Relaxed structures from a DFT study of a free-standing (010) film of 6 cation layers cut from polar orthorhombic (Pca21) HfO2; polar axis c, with 2 HF taken up on each face per 26 Å² cell

They can include metastable forms, forms that only their symmetry keeps from distorting, and reference structures, such as a clean host or a free molecule. Many lattices were held, and may come from another functional. Learned potentials proposed many of the starting structures, and made any amorphous part.

A film (4 F, 4 H, 12 Hf and 24 O atoms), relaxed in r2SCAN+rVV10:
44
Lattice="5.0381 0 0 0 5.2247 0 0 0 29.8" pbc="T T F"
H 3.36 0.202 7.016
H 0.84 2.397 7.016
F 3.189 3.273 7.058
F 0.67 4.55 7.059
O 3.078 0.64 7.829
O 0.559 1.958 7.829
Hf 1.201 0.143 8.727
Hf 3.72 2.456 8.727
O 4.968 3.854 9.685
O 2.449 3.971 9.685
O 4.973 1.238 10.086
O 2.454 1.361 10.086
Hf 1.196 2.772 11.048
Hf 3.715 5.053 11.048
O 3.034 3.289 12.025
O 0.515 4.535 12.025
O 3.035 0.679 12.761
O 0.516 1.922 12.761
Hf 1.198 0.165 13.736
Hf 3.718 2.436 13.736
O 4.978 3.837 14.695
O 2.459 3.989 14.695
O 4.978 1.225 15.106
O 2.459 1.376 15.106
Hf 1.199 2.778 16.065
Hf 3.718 5.048 16.065
O 3.036 3.291 17.04
O 0.517 4.535 17.04
O 3.036 0.677 17.776
O 0.517 1.924 17.776
Hf 1.197 0.161 18.753
Hf 3.716 2.441 18.753
O 4.974 3.852 19.715
O 2.455 3.975 19.715
O 4.97 1.243 20.116
O 2.451 1.36 20.116
Hf 1.203 2.757 21.073
Hf 3.722 5.07 21.073
O 3.08 3.255 21.972
O 0.561 4.573 21.972
F 3.193 0.665 22.741
F 0.674 1.939 22.742
H 3.361 2.815 22.784
H 0.842 5.012 22.784

A film (4 F, 4 H, 12 Hf and 24 O atoms), relaxed in r2SCAN+rVV10:
44
Lattice="5.0381 0 0 0 5.2247 0 0 0 29.9" pbc="T T F"
H 4.126 4.829 7.019
H 0.843 2.265 7.151
F 2.207 3.422 7.529
F 2.733 0.863 7.641
O 0.234 1.646 7.581
O 4.691 4.264 7.558
Hf 1.132 0.002 8.698
Hf 3.736 2.58 8.682
O 2.523 4.137 9.83
O 0.011 3.664 9.865
O 5.03 1.094 10.026
O 2.528 1.491 10.042
Hf 3.788 5.092 11.149
Hf 1.308 2.728 11.16
O 0.525 4.51 12.148
O 3.045 3.339 12.159
O 2.988 0.741 12.792
O 0.472 1.879 12.795
Hf 1.225 0.157 13.818
Hf 3.748 2.451 13.827
O 5.016 3.826 14.798
O 2.496 4.01 14.797
O 5.015 1.22 15.185
O 2.497 1.391 15.187
Hf 1.239 2.78 16.161
Hf 3.756 5.057 16.161
O 3.068 3.299 17.139
O 0.549 4.537 17.139
O 3.066 0.687 17.868
O 0.546 1.925 17.867
Hf 1.233 0.164 18.848
Hf 3.753 2.448 18.848
O 5.012 3.856 19.812
O 2.493 3.981 19.811
O 5.008 1.248 20.21
O 2.489 1.365 20.211
Hf 1.242 2.761 21.17
Hf 3.761 5.076 21.169
O 3.121 3.259 22.067
O 0.602 4.579 22.066
F 3.239 0.669 22.84
F 0.72 1.945 22.841
H 3.4 2.821 22.88
H 0.88 5.015 22.881

A film (4 F, 4 H, 12 Hf and 24 O atoms), relaxed in r2SCAN+rVV10:
44
Lattice="5.0381 0 0 0 5.2247 0 0 0 29.9" pbc="T T F"
H 4.14 4.83 6.976
H 0.857 2.265 7.106
O 0.248 1.646 7.537
F 2.221 3.424 7.488
O 4.706 4.265 7.514
F 2.748 0.864 7.597
Hf 3.752 2.581 8.638
Hf 1.148 0.001 8.653
O 0.027 3.665 9.821
O 2.538 4.139 9.787
O 0.009 1.093 9.982
O 2.546 1.494 9.998
Hf 1.323 2.727 11.116
Hf 3.803 5.096 11.106
O 3.052 3.347 12.12
O 0.532 4.505 12.11
O 2.998 0.747 12.742
O 0.482 1.875 12.745
Hf 1.245 0.154 13.771
Hf 3.767 2.457 13.78
O 5.034 3.817 14.77
O 2.515 4.022 14.767
O 5.034 1.205 15.131
O 2.515 1.409 15.135
Hf 1.246 2.767 16.13
Hf 3.768 5.07 16.121
O 2.999 3.36 17.16
O 0.483 4.488 17.156
O 3.053 0.735 17.782
O 0.533 1.893 17.792
Hf 1.324 0.115 18.786
Hf 3.804 2.484 18.796
O 0.01 3.706 19.92
O 2.546 4.107 19.904
O 0.028 1.053 20.081
O 2.539 1.528 20.115
Hf 1.149 2.615 21.249
Hf 3.753 5.195 21.264
F 2.75 3.477 22.306
F 2.223 0.813 22.415
O 4.708 1.654 22.388
O 0.25 4.26 22.365
H 0.859 4.879 22.796
H 4.141 2.22 22.924
